Relaxed crystal structures

Zn2AlO2N (Cmc21), relaxed in HSE06:
{"group": "Cmc2_1", "cell": {"a": 3.169, "b": 16.697, "c": 5.126}, "sites": [["Zn", "4a", 0, 0.1193, 0], ["Zn", "4a", 0, 0.4432, 0.0139], ["Al", "4a", 0, 0.7756, -0.003], ["O", "4a", 0, 0.1193, 0.3994], ["O", "4a", 0, 0.4457, 0.4002], ["N", "4a", 0, 0.7695, 0.3639]]}

Th(NO3)2(OH)2·2H2O (C2/c), relaxed in HSE06:
{"group": "C2/c", "cell": {"a": 14.068, "b": 9.024, "c": 6.132, "beta": 100.34}, "sites": [["Th", "4e", 0, 0.1426, 0.25], ["N", "8f", 0.1694, 0.3609, 0.1626], ["H", "8f", 0.0771, 0.3892, 0.6026], ["H", "8f", 0.1483, 0.0618, 0.9696], ["H", "8f", 0.1589, 0.273, 0.6378], ["O", "8f", 0.0801, 0.3887, 0.1344], ["O", "8f", 0.0837, 0.0334, 0.9862], ["O", "8f", 0.0895, 0.284, 0.5944], ["O", "8f", 0.1969, 0.2406, 0.2509], ["O", "8f", 0.2246, 0.4498, 0.1043]]}
